Relaxed structures: P212121 KAs(001) on Fm-3m Na2S(110)

3 cells of KAs(001) on 4 of Na2S(110), with [010] along [001]; the film is strained by −2.4% and −4.6% in the plane and +3.1% along its normal. The learned potential PET-MAD placed the film on the substrate, for up to three pairs of terminations. DFT then relaxed up to 6 Å on each side of the interface, with the rest of the substrate held and the rest of the film rigid, and the same atoms of each slab alone.

The interface (48 As, 48 K, 64 Na and 32 S atoms), relaxed in r2SCAN+rVV10:
192
Lattice="0 6.4759 0 -18.3165 0 0 0 0 53.76" pbc="T T F"
Na -18.313 1.747 6.797
Na -13.734 1.747 6.797
Na -9.155 1.747 6.797
Na -4.576 1.747 6.797
S -16.022 3.237 6.826
S -11.443 3.237 6.826
S -6.864 3.237 6.826
S -2.285 3.237 6.826
Na -18.312 4.723 6.804
Na -13.733 4.723 6.804
Na -9.154 4.723 6.804
Na -4.575 4.723 6.804
S -13.738 0.001 8.978
S -9.159 0.001 8.978
S -4.579 0.001 8.978
S 0 0.001 8.978
Na -16.027 1.627 9.058
Na -11.448 1.627 9.058
Na -6.868 1.627 9.058
Na -2.289 1.627 9.058
Na -16.027 4.849 9.056
Na -11.448 4.849 9.056
Na -6.869 4.849 9.056
Na -2.29 4.849 9.056
Na -13.737 1.619 11.327
Na -9.158 1.619 11.327
Na -4.579 1.619 11.327
Na 0 1.619 11.327
S -16.027 3.238 11.327
S -11.448 3.238 11.327
S -6.869 3.238 11.327
S -2.29 3.238 11.327
Na -13.737 4.857 11.327
Na -9.158 4.857 11.327
Na -4.579 4.857 11.327
Na 0 4.857 11.327
S -13.737 0 13.616
S -9.158 0 13.616
S -4.579 0 13.616
S 0 0 13.616
Na -16.027 1.619 13.616
Na -11.448 1.619 13.616
Na -6.869 1.619 13.616
Na -2.29 1.619 13.616
Na -16.027 4.857 13.616
Na -11.448 4.857 13.616
Na -6.869 4.857 13.616
Na -2.29 4.857 13.616
Na -13.737 1.619 15.906
Na -9.158 1.619 15.906
Na -4.579 1.619 15.906
Na 0 1.619 15.906
S -16.027 3.238 15.906
S -11.448 3.238 15.906
S -6.869 3.238 15.906
S -2.29 3.238 15.906
Na -13.737 4.857 15.906
Na -9.158 4.857 15.906
Na -4.579 4.857 15.906
Na 0 4.857 15.906
S -13.737 0 18.195
S -9.158 0 18.195
S -4.579 0 18.195
S 0 0 18.195
Na -16.027 1.619 18.195
Na -11.448 1.619 18.195
Na -6.869 1.619 18.195
Na -2.29 1.619 18.195
Na -16.027 4.857 18.195
Na -11.448 4.857 18.195
Na -6.869 4.857 18.195
Na -2.29 4.857 18.195
Na -9.203 1.737 20.333
S -6.878 3.291 20.438
Na -9.284 4.768 20.357
Na -13.731 1.589 20.521
Na -4.523 1.734 20.479
S -11.497 3.244 20.462
Na -4.445 4.795 20.502
Na -13.721 4.875 20.499
Na -18.314 1.607 20.61
S -16.005 3.242 20.628
S -2.239 3.26 20.649
Na 0.001 4.891 20.563
Na -6.89 6.079 20.988
S -9.056 0.07 22.383
S -4.865 0.103 22.573
Na -11.185 1.627 22.68
Na -11.108 4.963 22.656
S -13.488 6.454 22.749
S -0.046 0 22.825
Na -15.947 5.021 22.863
Na -2.67 5.121 22.935
Na -15.861 1.56 23.011
Na -7.079 1.822 23.014
Na -2.647 1.606 23.099
K -7.194 4.818 24.201
K -0.482 3.579 24.263
K -13.232 3.736 24.439
As -10.085 3.479 25.261
As -3.704 3.61 25.366
K -5.185 0.724 25.643
As -16.015 3.355 25.59
K -11.486 0.5 25.708
K -17.657 0.5 25.838
As -8.331 1.827 25.909
As -2.342 1.799 26.29
As -14.56 1.58 26.42
As -5.395 4.315 27.051
As -11.511 4.067 27.176
As -17.629 4.124 27.268
K -8.513 5.398 27.613
K -2.337 5.36 27.742
As -6.895 2.525 27.804
K -14.562 5.201 27.851
As -12.933 2.292 28.141
As -0.792 2.392 28.13
K -9.827 2.192 29.197
K -3.891 2.307 29.209
K -16.022 2.208 29.31
K -18.104 5.52 30.1
K -11.998 5.52 30.1
K -5.893 5.52 30.1
As -15.069 5.666 31.311
As -8.964 5.666 31.311
As -2.858 5.666 31.311
K -13.451 2.068 31.633
K -7.345 2.068 31.633
K -1.24 2.068 31.633
As -16.515 0.945 32.247
As -10.41 0.945 32.247
As -4.304 0.945 32.247
As -13.456 4.966 33.063
As -7.35 4.966 33.063
As -1.245 4.966 33.063
K -16.502 3.852 33.668
K -10.397 3.852 33.668
K -4.291 3.852 33.668
As -18.13 0.252 34
As -12.024 0.252 34
As -5.919 0.252 34
K -15.058 0.393 35.213
K -8.953 0.393 35.213
K -2.847 0.393 35.213
K -12.992 3.641 36.052
K -6.886 3.641 36.052
K -0.78 3.641 36.052
As -16.029 3.483 37.264
As -9.923 3.483 37.264
As -3.818 3.483 37.264
K -17.652 0.619 37.59
K -11.546 0.619 37.59
K -5.441 0.619 37.59
As -14.586 1.732 38.196
As -8.48 1.732 38.196
As -2.375 1.732 38.196
As -17.632 4.191 39.018
As -11.527 4.191 39.018
As -5.421 4.191 39.018
K -14.59 5.309 39.628
K -8.485 5.309 39.628
K -2.379 5.309 39.628
As -12.973 2.438 39.951
As -6.868 2.438 39.951
As -0.762 2.438 39.951
K -16.041 2.282 41.164
K -9.935 2.282 41.164
K -3.83 2.282 41.164
K -18.129 5.445 42.052
K -12.023 5.445 42.052
K -5.918 5.445 42.052
As -15.065 5.633 43.248
As -8.96 5.633 43.248
As -2.854 5.633 43.248
K -13.48 2.07 43.545
K -7.374 2.07 43.545
K -1.269 2.07 43.545
As -16.547 0.941 44.086
As -10.442 0.941 44.086
As -4.336 0.941 44.086
As -13.535 4.961 45.069
As -7.429 4.961 45.069
As -1.324 4.961 45.069
K -16.677 3.836 45.584
K -10.572 3.836 45.584
K -4.466 3.836 45.584
As -18.081 0.261 45.872
As -11.975 0.261 45.872
As -5.87 0.261 45.872
K -14.972 0.62 46.983
K -8.867 0.62 46.983
K -2.761 0.62 46.983

The strained slab of P212121 KAs(001) alone (48 As and 48 K atoms), relaxed in r2SCAN+rVV10:
96
Lattice="0 6.4759 0 -18.3165 0 0 0 0 35.84" pbc="T T F"
K -0.865 3.849 6.592
K -13.075 3.851 6.592
K -6.971 3.854 6.594
As -16.064 3.47 7.672
As -9.959 3.468 7.672
As -3.853 3.469 7.673
K -17.476 0.576 7.989
K -11.37 0.574 7.986
K -5.264 0.574 7.986
As -14.515 1.691 8.475
As -8.409 1.689 8.474
As -2.305 1.691 8.477
As -17.605 4.158 9.455
As -11.498 4.157 9.455
As -5.394 4.156 9.456
K -14.559 5.287 10.027
K -8.454 5.286 10.03
K -2.349 5.287 10.029
As -12.974 2.367 10.293
As -6.869 2.365 10.293
As -0.762 2.367 10.294
K -16.013 2.183 11.502
K -9.909 2.176 11.499
K -3.803 2.18 11.502
K -18.095 5.512 12.384
K -11.99 5.512 12.384
K -5.884 5.512 12.384
As -15.061 5.657 13.596
As -8.955 5.657 13.596
As -2.85 5.657 13.596
K -13.442 2.059 13.918
K -7.337 2.059 13.918
K -1.231 2.059 13.918
As -16.507 0.937 14.531
As -10.401 0.937 14.531
As -4.296 0.937 14.531
As -13.447 4.958 15.347
As -7.341 4.958 15.347
As -1.236 4.958 15.347
K -16.494 3.844 15.953
K -10.388 3.844 15.953
K -4.283 3.844 15.953
As -18.121 0.243 16.285
As -12.016 0.243 16.285
As -5.91 0.243 16.285
K -15.05 0.385 17.498
K -8.944 0.385 17.498
K -2.839 0.385 17.498
K -12.983 3.633 18.336
K -6.877 3.633 18.336
K -0.772 3.633 18.336
As -16.02 3.475 19.548
As -9.915 3.475 19.548
As -3.809 3.475 19.548
K -17.643 0.61 19.875
K -11.538 0.61 19.875
K -5.432 0.61 19.875
As -14.577 1.724 20.481
As -8.472 1.724 20.481
As -2.366 1.724 20.481
As -17.623 4.183 21.302
As -11.518 4.183 21.302
As -5.413 4.183 21.302
K -14.582 5.301 21.912
K -8.476 5.301 21.912
K -2.371 5.301 21.912
As -12.965 2.429 22.236
As -6.859 2.429 22.236
As -0.754 2.429 22.236
K -16.032 2.274 23.449
K -9.927 2.274 23.449
K -3.821 2.274 23.449
K -18.12 5.437 24.337
K -12.015 5.437 24.337
K -5.909 5.437 24.337
As -15.057 5.625 25.532
As -8.951 5.625 25.532
As -2.846 5.625 25.532
K -13.471 2.061 25.83
K -7.366 2.061 25.83
K -1.26 2.061 25.83
As -16.539 0.932 26.37
As -10.433 0.932 26.37
As -4.328 0.932 26.37
As -13.526 4.953 27.353
As -7.42 4.953 27.353
As -1.315 4.953 27.353
K -16.669 3.828 27.869
K -10.563 3.828 27.869
K -4.458 3.828 27.869
As -18.072 0.253 28.157
As -11.966 0.253 28.157
As -5.861 0.253 28.157
K -14.964 0.611 29.267
K -8.858 0.611 29.267
K -2.753 0.611 29.267
